Relaxed structures from a DFT study of the reaction O-ZrCl3* + H2O → O-ZrCl2(OH)* + HCl (co-reactant's ligand exchange; following O-H* + ZrCl4 → O-ZrCl3* + HCl; the grafted Zr is bonded to one O and one OH of the surface) on amorphous InGaZnO4 with 6.9 OH per nm²

They can include metastable forms and reference structures, such as a clean host or a free molecule. Learned potentials proposed many of the starting structures, and made any amorphous part.

A slab (Cl3Ga12H15In12O56Zn12Zr), relaxed in r2SCAN+rVV10 with the first 49 atoms held:
111
Lattice="10.829 0 0 0.3179 10.7511 0 0 0 27.5" pbc="T T F"
H 6.159 1.301 6.038
H 9.985 6.903 6
O 6.706 1.677 6.732
H 1.831 8.44 6.737
O 10.09 6.826 6.95
O 8.868 9.608 7.05
H 6.772 5.285 7.134
O 2.513 8.651 7.381
H 3.297 10.146 7.561
Zn 3.717 7.121 7.902
Zn 6.086 3.032 8.03
O 6.423 4.947 7.963
O 2.601 5.678 8.016
In 7.698 0.346 8.124
Zn 0.766 6.134 8.088
Ga 9.493 8.29 8.071
O 3.888 10.652 8.162
O 5.386 7.717 8.442
O 4.489 2.702 9.114
O 0.259 7.92 9.051
O 1.716 3.176 9.243
Zn 1.709 9.127 9.236
Ga 4.83 9.322 9.173
O 7.258 2.042 9.269
In 2.622 1.39 9.402
H 9.552 5.044 9.396
O 10.501 5.272 9.447
O 6.345 10.305 9.376
O 8.415 7.617 9.45
In 3.377 4.463 9.578
In 6.727 6.307 9.645
O 9.246 10.389 9.787
O 0.994 0.127 9.881
O 3.435 8.629 10.243
In 5.629 1.426 10.6
O 8.09 4.944 10.619
O 4.987 5.459 10.582
Ga 10.218 0.599 10.681
O 9.913 2.411 10.734
Zn 8.079 2.971 10.749
In 10.23 7.105 10.838
In 7.68 9.351 10.783
In 0.573 3.853 10.89
O 3.678 0.929 11.12
O 2.184 5.177 11.183
Zn 4.381 7.154 11.381
O 6.287 7.765 11.385
O 6.467 2.804 11.964
Zn 2.419 8.977 11.968
O 0.567 8.508 11.879
O 6.606 0.107 11.969
O 10.421 5.535 12.207
O 1.524 2.392 12.331
Zn 5.687 4.593 12.271
Ga 8.682 5.008 12.417
O 8.778 8.317 12.375
O 10.034 0.349 12.56
Ga 2.912 1.241 12.79
O 3.24 7.348 12.871
Ga 10.252 9.316 13.075
O 8.927 3.341 13.177
O 7.162 5.713 13.188
Ga 7.131 7.575 13.175
In 2.231 5.448 13.263
O 2.853 10.238 13.318
O 4.192 4.644 13.55
In 6.433 1.275 13.602
In 10.747 2.211 13.673
O 4.342 1.699 13.893
O 5.814 8.676 13.965
Zn 3.969 8.614 14.151
O 0.925 4.088 14.623
Ga 4.655 3.339 14.718
O 1.164 6.675 14.671
O 6.488 3.009 14.934
Ga 8.253 3.451 14.918
O 10.664 9.562 14.874
O 7.995 7.841 15.01
Zn 1.738 10.26 14.962
O 7.184 0.055 15.13
O 1.334 1.364 15.054
H 1.718 7.339 15.132
O 9.37 2.064 15.416
O 9.056 4.961 15.54
Ga 6.769 9.178 15.456
Zn 9.02 0.194 15.615
O 2.729 8.712 15.641
Ga 10.953 5.481 15.714
Ga 8.351 6.526 16.246
O 3.707 3.458 16.27
In 1.679 2.894 16.384
H 3.101 8.749 16.531
H 10.051 2.209 16.726
Zn 10.649 8.625 16.669
O 10.095 6.867 16.781
H 4.224 3.838 17.048
O 5.842 8.87 16.982
O 1.124 4.79 17.184
O 6.958 6.276 17.366
H 6.466 7.114 17.449
O 9.919 10.336 17.389
O 10.702 2.201 17.528
H 5.862 9.594 17.615
H 5.875 5.106 17.838
H 0.684 4.865 18.037
O 5.166 4.473 18.128
Cl 2.535 1.196 18.266
Zr 0.073 0.464 18.5
Cl 1.473 8.882 18.459
H 5.572 3.884 18.768
Cl 10.014 0.782 20.656

A slab (Cl3Ga12H15In12O56Zn12Zr), relaxed in r2SCAN+rVV10 with the first 49 atoms held:
111
Lattice="10.829 0 0 0.3179 10.7511 0 0 0 27.5" pbc="T T F"
H 6.159 1.301 6.038
H 9.985 6.903 6
O 6.706 1.677 6.732
H 1.831 8.44 6.737
O 10.09 6.826 6.95
O 8.868 9.608 7.05
H 6.772 5.285 7.134
O 2.513 8.651 7.381
H 3.297 10.146 7.561
Zn 3.717 7.121 7.902
Zn 6.086 3.032 8.03
O 6.423 4.947 7.963
O 2.601 5.678 8.016
In 7.698 0.346 8.124
Zn 0.766 6.134 8.088
Ga 9.493 8.29 8.071
O 3.888 10.652 8.162
O 5.386 7.717 8.442
O 4.489 2.702 9.114
O 0.259 7.92 9.051
O 1.716 3.176 9.243
Zn 1.709 9.127 9.236
Ga 4.83 9.322 9.173
O 7.258 2.042 9.269
In 2.622 1.39 9.402
H 9.552 5.044 9.396
O 10.501 5.272 9.447
O 6.345 10.305 9.376
O 8.415 7.617 9.45
In 3.377 4.463 9.578
In 6.727 6.307 9.645
O 9.246 10.389 9.787
O 0.994 0.127 9.881
O 3.435 8.629 10.243
In 5.629 1.426 10.6
O 8.09 4.944 10.619
O 4.987 5.459 10.582
Ga 10.218 0.599 10.681
O 9.913 2.411 10.734
Zn 8.079 2.971 10.749
In 10.23 7.105 10.838
In 7.68 9.351 10.783
In 0.573 3.853 10.89
O 3.678 0.929 11.12
O 2.184 5.177 11.183
Zn 4.381 7.154 11.381
O 6.287 7.765 11.385
O 6.467 2.804 11.964
Zn 2.419 8.977 11.968
O 0.565 8.505 11.882
O 6.622 0.118 11.958
O 10.419 5.543 12.213
O 1.522 2.394 12.325
Zn 5.696 4.593 12.265
Ga 8.678 5.018 12.418
O 8.772 8.319 12.392
O 10.032 0.346 12.559
Ga 2.907 1.238 12.792
O 3.239 7.342 12.872
Ga 10.252 9.315 13.078
O 8.927 3.35 13.176
O 7.162 5.725 13.194
Ga 7.115 7.591 13.179
In 2.243 5.445 13.264
O 2.85 10.234 13.309
O 4.188 4.612 13.518
In 6.427 1.258 13.607
In 10.735 2.201 13.654
O 4.333 1.681 13.918
O 5.81 8.728 13.921
Zn 3.972 8.578 14.167
O 0.918 4.095 14.615
Ga 4.653 3.33 14.708
O 1.216 6.675 14.717
O 6.487 3.006 14.929
Ga 8.255 3.44 14.916
O 10.676 9.547 14.877
Zn 1.746 10.251 14.95
O 1.338 1.361 15.013
O 7.924 7.834 15.049
O 7.19 0.023 15.106
H 1.778 7.311 15.199
O 9.369 2.048 15.408
Ga 6.694 9.186 15.481
Zn 9.005 0.176 15.626
O 9.061 4.947 15.559
Ga 10.968 5.471 15.72
O 2.801 8.776 15.706
Ga 8.374 6.534 16.232
O 3.71 3.532 16.278
In 1.686 2.872 16.352
H 3.812 4.485 16.543
O 4.365 6.083 16.511
H 3.323 9.01 16.489
H 10.061 2.202 16.72
Zn 10.689 8.622 16.678
H 5.283 6.212 16.839
O 10.109 6.863 16.782
H 3.836 6.777 16.918
O 5.62 9.056 16.921
O 1.169 4.786 17.181
O 6.965 6.385 17.385
O 9.949 10.332 17.386
O 10.719 2.203 17.515
H 5.947 8.357 17.5
H 0.729 4.837 18.035
Cl 2.562 1.127 18.142
H 7.151 5.851 18.163
Zr 0.11 0.458 18.485
Cl 1.459 8.841 18.498
Cl 10.114 0.805 20.663

A slab (Cl3Ga12H15In12O56Zn12Zr), relaxed in r2SCAN+rVV10 with the first 49 atoms held:
111
Lattice="10.829 0 0 0.3179 10.7511 0 0 0 27.5" pbc="T T F"
H 6.159 1.301 6.038
H 9.985 6.903 6
O 6.706 1.677 6.732
H 1.831 8.44 6.737
O 10.09 6.826 6.95
O 8.868 9.608 7.05
H 6.772 5.285 7.134
O 2.513 8.651 7.381
H 3.297 10.146 7.561
Zn 3.717 7.121 7.902
Zn 6.086 3.032 8.03
O 6.423 4.947 7.963
O 2.601 5.678 8.016
In 7.698 0.346 8.124
Zn 0.766 6.134 8.088
Ga 9.493 8.29 8.071
O 3.888 10.652 8.162
O 5.386 7.717 8.442
O 4.489 2.702 9.114
O 0.259 7.92 9.051
O 1.716 3.176 9.243
Zn 1.709 9.127 9.236
Ga 4.83 9.322 9.173
O 7.258 2.042 9.269
In 2.622 1.39 9.402
H 9.552 5.044 9.396
O 10.501 5.272 9.447
O 6.345 10.305 9.376
O 8.415 7.617 9.45
In 3.377 4.463 9.578
In 6.727 6.307 9.645
O 9.246 10.389 9.787
O 0.994 0.127 9.881
O 3.435 8.629 10.243
In 5.629 1.426 10.6
O 8.09 4.944 10.619
O 4.987 5.459 10.582
Ga 10.218 0.599 10.681
O 9.913 2.411 10.734
Zn 8.079 2.971 10.749
In 10.23 7.105 10.838
In 7.68 9.351 10.783
In 0.573 3.853 10.89
O 3.678 0.929 11.12
O 2.184 5.177 11.183
Zn 4.381 7.154 11.381
O 6.287 7.765 11.385
O 6.467 2.804 11.964
Zn 2.419 8.977 11.968
O 0.56 8.514 11.866
O 6.57 0.073 11.986
O 10.415 5.524 12.196
O 1.523 2.357 12.258
Zn 5.717 4.594 12.263
O 10.006 0.351 12.539
Ga 8.7 4.948 12.473
O 8.755 8.312 12.454
Ga 2.913 1.231 12.837
O 3.298 7.37 12.895
Ga 7.098 7.539 13.061
Ga 10.261 9.335 13.067
O 7.196 5.723 13.209
O 8.912 3.312 13.279
In 2.274 5.464 13.257
O 2.996 10.174 13.309
In 6.525 1.289 13.601
In 10.76 2.216 13.624
O 4.245 4.685 13.563
O 4.392 1.708 13.888
O 6.011 8.433 14.205
Zn 4.114 8.606 14.185
O 1.032 4.07 14.582
Ga 4.735 3.344 14.674
O 1.216 6.686 14.674
O 1.517 1.325 14.821
O 10.732 9.567 14.829
O 6.55 3.01 14.88
Zn 1.821 10.2 14.946
O 7.275 0.058 15.13
H 1.774 7.346 15.144
Ga 8.346 3.425 15.158
O 9.558 2.042 15.429
O 9.183 5.056 15.434
O 2.806 8.674 15.641
Zn 9.107 0.213 15.66
Ga 0.264 5.44 15.729
Ga 6.857 9.212 15.669
O 8.315 8.116 15.855
In 1.783 2.758 16.274
O 3.826 3.493 16.287
Ga 8.554 6.432 16.525
Zn 10.325 8.525 16.474
H 3.206 8.759 16.519
H 3.764 4.397 16.62
H 10.253 2.124 16.885
O 5.524 9.179 16.886
O 10.343 6.719 16.978
O 1.37 4.687 17.113
H 7.074 2.683 17.234
O 7.839 3.272 17.239
H 5.395 9.987 17.392
O 10.117 10.264 17.373
O 0.174 2.051 17.548
H 7.49 4.154 17.549
O 7.199 5.748 17.512
Cl 2.8 0.921 17.901
H 1.01 4.82 17.997
H 6.716 6.38 18.05
Zr 0.344 0.233 18.504
Cl 1.697 8.772 18.701
Cl 10.312 0.688 20.647

A slab (Cl3Ga12H15In12O56Zn12Zr), relaxed in r2SCAN+rVV10 with the first 49 atoms held:
111
Lattice="10.829 0 0 0.3179 10.7511 0 0 0 27.5" pbc="T T F"
H 6.159 1.301 6.038
H 9.985 6.903 6
O 6.706 1.677 6.732
H 1.832 8.44 6.737
O 10.09 6.826 6.95
O 8.868 9.608 7.05
H 6.772 5.285 7.134
O 2.513 8.651 7.381
H 3.297 10.146 7.561
Zn 3.717 7.121 7.902
Zn 6.086 3.032 8.03
O 6.423 4.947 7.963
O 2.601 5.678 8.016
In 7.698 0.346 8.124
Zn 0.766 6.134 8.088
Ga 9.493 8.29 8.071
O 3.888 10.652 8.162
O 5.386 7.717 8.442
O 4.489 2.702 9.114
O 0.259 7.92 9.051
O 1.716 3.176 9.243
Zn 1.709 9.127 9.236
Ga 4.83 9.322 9.173
O 7.258 2.042 9.269
In 2.622 1.39 9.402
H 9.552 5.044 9.396
O 10.501 5.272 9.447
O 8.415 7.617 9.45
O 6.345 10.305 9.376
In 3.377 4.463 9.578
In 6.727 6.307 9.645
O 9.246 10.39 9.787
O 0.994 0.127 9.881
O 3.435 8.628 10.243
In 5.629 1.426 10.6
O 8.09 4.944 10.619
O 4.987 5.459 10.582
Ga 10.218 0.599 10.681
O 9.913 2.411 10.734
Zn 8.079 2.971 10.749
In 10.23 7.105 10.838
In 7.68 9.351 10.783
In 0.573 3.853 10.89
O 3.678 0.929 11.12
O 2.184 5.177 11.183
Zn 4.381 7.154 11.381
O 6.286 7.765 11.385
O 6.467 2.804 11.964
Zn 2.419 8.978 11.968
O 0.557 8.516 11.864
O 6.574 0.077 11.98
O 10.413 5.521 12.195
O 1.531 2.357 12.28
Zn 5.705 4.591 12.271
O 10.013 0.352 12.541
Ga 8.698 4.944 12.477
O 8.75 8.312 12.458
Ga 2.928 1.23 12.826
O 3.291 7.369 12.891
Ga 7.091 7.537 13.062
Ga 10.258 9.334 13.067
O 7.188 5.721 13.204
O 8.917 3.307 13.284
In 2.266 5.467 13.262
O 2.962 10.189 13.317
In 6.53 1.304 13.594
In 10.77 2.214 13.638
O 4.223 4.663 13.566
O 4.404 1.705 13.866
O 5.982 8.414 14.201
Zn 4.086 8.604 14.193
O 1.036 4.083 14.597
Ga 4.733 3.339 14.683
O 1.181 6.706 14.652
O 10.71 9.567 14.834
O 1.481 1.34 14.91
O 6.55 3.031 14.883
Zn 1.796 10.216 14.961
O 7.253 0.039 15.09
H 1.742 7.358 15.132
Ga 8.332 3.43 15.163
O 9.534 2.025 15.415
O 9.168 5.075 15.405
Zn 9.061 0.195 15.643
O 2.777 8.681 15.642
Ga 0.239 5.467 15.719
Ga 6.817 9.216 15.655
O 8.272 8.122 15.867
In 1.767 2.82 16.317
O 3.841 3.452 16.3
Ga 8.521 6.435 16.516
Zn 10.29 8.542 16.489
H 3.186 8.758 16.516
H 10.24 2.076 16.693
O 5.46 9.228 16.848
H 4.318 3.018 17.017
O 10.306 6.736 16.978
O 1.282 4.712 17.129
O 7.93 3.259 17.264
H 5.418 9.998 17.422
O 10.069 10.286 17.37
O 10.876 2.098 17.507
O 7.21 5.71 17.53
H 7.526 4.116 17.573
H 8.73 3.118 17.789
H 6.571 6.323 17.903
H 0.951 4.889 18.014
Cl 2.735 1.137 18.124
Zr 0.253 0.322 18.507
Cl 1.686 8.899 18.694
Cl 10.12 0.802 20.604

A slab (Cl3Ga12H13In12O55Zn12Zr), relaxed in r2SCAN+rVV10 with the first 49 atoms held:
108
Lattice="10.829 0 0 0.3179 10.7511 0 0 0 27.5" pbc="T T F"
H 6.159 1.301 6.038
H 9.985 6.903 6
O 6.706 1.677 6.732
H 1.831 8.44 6.737
O 10.09 6.826 6.95
O 8.868 9.608 7.05
H 6.772 5.285 7.134
O 2.513 8.651 7.381
H 3.297 10.146 7.561
Zn 3.717 7.121 7.902
Zn 6.086 3.032 8.03
O 6.423 4.947 7.963
O 2.601 5.678 8.016
In 7.698 0.346 8.124
Zn 0.766 6.134 8.088
Ga 9.493 8.29 8.071
O 3.888 10.652 8.162
O 5.386 7.717 8.442
O 4.489 2.702 9.114
O 0.259 7.92 9.051
O 1.716 3.176 9.243
Zn 1.709 9.127 9.236
Ga 4.83 9.322 9.173
O 7.258 2.042 9.269
In 2.622 1.39 9.402
H 9.552 5.044 9.396
O 10.501 5.272 9.447
O 6.345 10.305 9.376
O 8.415 7.617 9.45
In 3.377 4.463 9.578
In 6.727 6.307 9.645
O 9.246 10.389 9.787
O 0.994 0.127 9.881
O 3.435 8.629 10.243
In 5.629 1.426 10.6
O 8.09 4.944 10.619
O 4.987 5.459 10.582
Ga 10.218 0.599 10.681
O 9.913 2.411 10.734
Zn 8.079 2.971 10.749
In 10.23 7.105 10.838
In 7.68 9.351 10.783
In 0.573 3.853 10.89
O 3.678 0.929 11.12
O 2.184 5.177 11.183
Zn 4.381 7.154 11.381
O 6.287 7.765 11.385
O 6.467 2.804 11.964
Zn 2.419 8.977 11.968
O 0.569 8.504 11.882
O 6.603 0.106 11.97
O 10.425 5.533 12.207
O 1.522 2.39 12.32
Zn 5.696 4.599 12.267
Ga 8.686 5.006 12.42
O 8.782 8.314 12.367
O 10.031 0.342 12.557
Ga 2.909 1.243 12.794
O 3.239 7.349 12.87
Ga 10.251 9.31 13.076
O 8.921 3.329 13.164
O 7.166 5.713 13.185
Ga 7.139 7.576 13.178
In 2.228 5.455 13.258
O 2.864 10.236 13.315
In 6.427 1.266 13.606
In 10.736 2.201 13.649
O 4.203 4.669 13.564
O 4.331 1.714 13.913
O 5.821 8.672 13.962
Zn 3.979 8.611 14.149
O 0.932 4.087 14.614
Ga 4.678 3.356 14.709
O 1.177 6.676 14.681
O 6.496 3.001 14.93
Ga 8.26 3.449 14.914
O 10.667 9.558 14.873
O 1.342 1.355 15.011
O 8.015 7.852 15.005
Zn 1.74 10.246 14.956
O 7.179 0.047 15.13
H 1.73 7.341 15.143
O 9.375 2.057 15.406
O 9.08 4.966 15.482
Ga 6.767 9.165 15.466
Zn 9.012 0.189 15.613
O 2.741 8.709 15.641
Ga 10.952 5.482 15.706
Ga 8.328 6.5 16.231
O 3.72 3.471 16.29
In 1.646 2.87 16.354
H 3.133 8.769 16.522
H 10.041 2.199 16.732
Zn 10.616 8.605 16.658
H 3.93 4.229 16.848
O 10.078 6.844 16.783
O 5.788 8.872 16.957
O 1.161 4.785 17.17
O 6.898 6.113 17.229
H 6.386 6.92 17.39
O 9.909 10.324 17.384
O 10.703 2.189 17.522
H 5.837 9.578 17.608
H 0.718 4.855 18.022
Cl 2.539 1.149 18.17
Cl 1.459 8.854 18.449
Zr 0.078 0.437 18.488
Cl 10.077 0.749 20.663

A slab (Cl2Ga12H14In12O56Zn12Zr), relaxed in r2SCAN+rVV10 with the first 49 atoms held:
109
Lattice="10.829 0 0 0.3179 10.7511 0 0 0 27.5" pbc="T T F"
H 6.159 1.301 6.038
H 9.985 6.903 6
O 6.706 1.677 6.732
H 1.831 8.44 6.737
O 10.09 6.826 6.95
O 8.868 9.608 7.05
H 6.772 5.285 7.134
O 2.513 8.651 7.381
H 3.297 10.146 7.561
Zn 3.717 7.121 7.902
Zn 6.086 3.032 8.03
O 6.423 4.947 7.963
O 2.601 5.678 8.016
In 7.698 0.346 8.124
Zn 0.766 6.134 8.088
Ga 9.493 8.29 8.071
O 3.888 10.652 8.162
O 5.386 7.717 8.442
O 4.489 2.702 9.114
O 0.259 7.92 9.051
O 1.716 3.176 9.243
Zn 1.709 9.127 9.236
Ga 4.83 9.322 9.173
O 7.258 2.042 9.269
In 2.622 1.39 9.402
H 9.552 5.044 9.396
O 10.501 5.272 9.447
O 6.345 10.305 9.376
O 8.415 7.617 9.45
In 3.377 4.463 9.578
In 6.727 6.307 9.645
O 9.246 10.389 9.787
O 0.994 0.127 9.881
O 3.435 8.629 10.243
In 5.629 1.426 10.6
O 8.09 4.944 10.619
O 4.987 5.459 10.582
Ga 10.218 0.599 10.681
O 9.913 2.411 10.734
Zn 8.079 2.971 10.749
In 10.23 7.105 10.838
In 7.68 9.351 10.783
In 0.573 3.853 10.89
O 3.678 0.929 11.12
O 2.184 5.177 11.183
Zn 4.381 7.154 11.381
O 6.287 7.765 11.385
O 6.467 2.804 11.964
Zn 2.419 8.977 11.968
O 0.569 8.501 11.886
O 6.624 0.121 11.959
O 10.431 5.547 12.217
O 1.521 2.399 12.333
Zn 5.7 4.598 12.269
Ga 8.689 5.016 12.415
O 8.785 8.322 12.39
O 10.032 0.344 12.552
Ga 2.9 1.237 12.795
O 3.225 7.333 12.857
Ga 10.269 9.319 13.09
O 8.936 3.352 13.169
O 7.172 5.721 13.19
Ga 7.141 7.586 13.178
In 2.226 5.44 13.264
O 2.854 10.231 13.314
In 6.421 1.251 13.613
O 4.207 4.671 13.569
In 10.732 2.173 13.659
O 4.326 1.705 13.913
O 5.835 8.718 13.898
Zn 3.991 8.603 14.091
O 0.919 4.084 14.634
Ga 4.67 3.344 14.705
O 1.277 6.661 14.776
O 6.492 3.006 14.929
Ga 8.262 3.446 14.909
O 10.701 9.57 14.882
O 1.354 1.332 15.01
Zn 1.81 10.214 15.024
O 7.135 0.017 15.134
O 7.946 7.829 15.055
H 1.865 7.269 15.26
O 9.348 2.025 15.376
Ga 6.687 9.153 15.485
Zn 8.956 0.165 15.649
O 9.071 4.944 15.569
Ga 10.982 5.462 15.748
O 2.961 8.774 15.734
O 3.705 3.494 16.285
Ga 8.377 6.528 16.264
In 1.643 2.823 16.375
H 3.701 8.951 16.356
H 10.019 2.184 16.728
H 3.792 4.347 16.727
Zn 10.642 8.626 16.655
O 10.127 6.848 16.798
O 5.548 8.928 16.871
O 1.186 4.748 17.209
H 5.808 8.103 17.314
O 6.966 6.419 17.39
O 9.758 10.306 17.424
O 10.675 2.17 17.512
H 2.159 9.078 17.803
O 1.229 9.29 17.911
H 0.734 4.779 18.058
Cl 2.531 1.152 18.195
H 7.16 5.975 18.22
Zr 0.043 0.366 18.429
Cl 10.277 0.501 20.714

A slab (Cl2Ga12H14In12O56Zn12Zr), relaxed in r2SCAN+rVV10 with the first 49 atoms held:
109
Lattice="10.829 0 0 0.3179 10.7511 0 0 0 27.5" pbc="T T F"
H 6.159 1.301 6.038
H 9.985 6.903 6
O 6.706 1.677 6.732
H 1.831 8.44 6.737
O 10.09 6.826 6.95
O 8.868 9.608 7.05
H 6.772 5.285 7.134
O 2.513 8.651 7.381
H 3.297 10.146 7.561
Zn 3.717 7.121 7.902
Zn 6.086 3.032 8.03
O 6.423 4.947 7.963
O 2.601 5.678 8.016
In 7.698 0.346 8.124
Zn 0.766 6.134 8.088
Ga 9.493 8.29 8.071
O 3.888 10.652 8.162
O 5.386 7.717 8.442
O 4.489 2.702 9.114
O 0.259 7.92 9.051
O 1.716 3.176 9.243
Zn 1.709 9.127 9.236
Ga 4.83 9.322 9.173
O 7.258 2.042 9.269
In 2.622 1.39 9.402
H 9.552 5.044 9.396
O 10.501 5.272 9.447
O 6.345 10.305 9.376
O 8.415 7.617 9.45
In 3.377 4.463 9.578
In 6.727 6.307 9.645
O 9.246 10.389 9.787
O 0.994 0.127 9.881
O 3.435 8.629 10.243
In 5.629 1.426 10.6
O 8.09 4.944 10.619
O 4.987 5.459 10.582
Ga 10.218 0.599 10.681
O 9.913 2.411 10.734
Zn 8.079 2.971 10.749
In 10.23 7.105 10.838
In 7.68 9.351 10.783
In 0.573 3.853 10.89
O 3.678 0.929 11.12
O 2.184 5.177 11.183
Zn 4.381 7.154 11.381
O 6.287 7.765 11.385
O 6.467 2.804 11.964
Zn 2.419 8.977 11.968
O 0.555 8.528 11.85
O 6.56 0.07 11.985
O 10.433 5.545 12.2
O 1.531 2.363 12.283
Zn 5.689 4.579 12.28
Ga 8.705 5.002 12.421
O 8.748 8.307 12.436
O 10 0.36 12.536
Ga 2.916 1.224 12.826
O 3.275 7.352 12.887
Ga 7.096 7.544 13.079
Ga 10.247 9.338 13.051
O 8.942 3.342 13.168
O 7.2 5.72 13.214
In 2.249 5.443 13.275
O 2.968 10.181 13.319
In 6.479 1.248 13.626
In 10.768 2.203 13.649
O 4.227 4.659 13.597
O 4.378 1.699 13.899
O 5.965 8.44 14.19
Zn 4.075 8.581 14.185
O 0.985 4.053 14.611
Ga 4.711 3.325 14.725
O 1.185 6.659 14.695
O 10.711 9.56 14.804
O 1.444 1.315 14.899
O 6.54 2.994 14.922
Ga 8.305 3.456 14.932
Zn 1.781 10.192 14.956
O 7.254 0.004 15.118
H 1.74 7.332 15.15
O 9.414 2.048 15.375
O 9.141 4.956 15.533
O 8.335 8.017 15.646
O 2.782 8.667 15.636
Ga 6.884 9.139 15.646
Zn 9.078 0.204 15.673
Ga 0.229 5.418 15.772
O 3.796 3.334 16.331
In 1.702 2.741 16.372
Zn 10.258 8.486 16.404
Ga 8.458 6.382 16.525
H 3.092 8.707 16.553
H 10.065 2.211 16.828
H 3.921 4.13 16.862
O 10.262 6.699 16.979
O 5.674 9.008 16.985
O 1.357 4.703 17.153
O 10.144 10.221 17.334
O 6.965 5.897 17.376
O 10.759 2.175 17.544
H 6.42 6.673 17.562
H 5.873 9.534 17.763
H 3.014 0.744 17.947
O 2.18 1.214 17.866
H 0.976 4.832 18.029
Zr 0.311 0.365 18.46
Cl 2.006 9.076 18.677
Cl 10.325 0.717 20.65

A slab (Cl2Ga12H14In12O56Zn12Zr), relaxed in r2SCAN+rVV10 with the first 49 atoms held:
109
Lattice="10.829 0 0 0.3179 10.7511 0 0 0 27.5" pbc="T T F"
H 6.159 1.301 6.038
H 9.985 6.903 6
O 6.706 1.677 6.732
H 1.831 8.44 6.737
O 10.09 6.826 6.95
O 8.868 9.608 7.05
H 6.772 5.285 7.134
O 2.513 8.651 7.381
H 3.297 10.146 7.561
Zn 3.717 7.121 7.902
Zn 6.086 3.032 8.03
O 6.423 4.947 7.963
O 2.601 5.678 8.016
In 7.698 0.346 8.124
Zn 0.766 6.134 8.088
Ga 9.493 8.29 8.071
O 3.888 10.652 8.162
O 5.386 7.717 8.442
O 4.489 2.702 9.114
O 0.259 7.92 9.051
O 1.716 3.176 9.243
Zn 1.709 9.127 9.236
Ga 4.83 9.322 9.173
O 7.258 2.042 9.269
In 2.622 1.39 9.402
H 9.552 5.044 9.396
O 10.501 5.272 9.447
O 6.345 10.305 9.376
O 8.415 7.617 9.45
In 3.377 4.463 9.578
In 6.727 6.307 9.645
O 9.246 10.389 9.787
O 0.994 0.127 9.881
O 3.435 8.629 10.243
In 5.629 1.426 10.6
O 8.09 4.944 10.619
O 4.987 5.459 10.582
Ga 10.218 0.599 10.681
O 9.913 2.411 10.734
Zn 8.079 2.971 10.749
In 10.23 7.105 10.838
In 7.68 9.351 10.783
In 0.573 3.853 10.89
O 3.678 0.929 11.12
O 2.184 5.177 11.183
Zn 4.381 7.154 11.381
O 6.287 7.765 11.385
O 6.467 2.804 11.964
Zn 2.419 8.977 11.968
O 0.555 8.515 11.878
O 6.545 0.067 11.975
O 10.44 5.546 12.206
O 1.528 2.367 12.291
Zn 5.7 4.587 12.272
Ga 8.716 4.989 12.426
O 10.009 0.35 12.542
O 8.761 8.314 12.451
Ga 2.911 1.224 12.828
O 3.261 7.344 12.874
Ga 7.115 7.536 13.07
Ga 10.272 9.337 13.1
O 8.944 3.321 13.161
O 7.209 5.711 13.203
In 2.254 5.434 13.28
O 2.959 10.182 13.318
In 6.46 1.267 13.603
O 4.24 4.676 13.584
In 10.768 2.179 13.653
O 4.366 1.723 13.899
Zn 4.103 8.587 14.101
O 5.986 8.399 14.193
O 0.991 4.064 14.613
Ga 4.725 3.349 14.719
O 1.282 6.658 14.784
O 1.453 1.296 14.905
O 6.546 3.001 14.919
Ga 8.312 3.459 14.929
O 10.74 9.58 14.865
O 7.232 0.002 15.042
Zn 1.855 10.157 15.039
H 1.87 7.252 15.282
O 9.434 2.067 15.399
O 9.136 4.988 15.466
Ga 6.863 9.165 15.643
Zn 9.021 0.217 15.651
O 8.309 8.058 15.747
Ga 0.222 5.415 15.787
O 3.092 8.788 15.752
In 1.732 2.729 16.346
O 3.784 3.415 16.305
H 3.824 9.072 16.348
Ga 8.456 6.386 16.517
Zn 10.306 8.523 16.533
H 10.131 2.151 16.818
H 3.9 4.215 16.829
O 5.553 9.245 16.905
O 10.243 6.666 16.99
O 1.3 4.637 17.189
O 6.993 5.775 17.349
H 2.038 8.842 17.387
O 9.703 10.324 17.435
O 10.835 2.052 17.53
H 5.628 10.003 17.493
O 1.154 9.155 17.615
H 6.481 6.492 17.738
Cl 2.659 0.899 18.016
H 0.876 4.706 18.051
Zr 0.129 0.175 18.359
Cl 10.561 0.166 20.692
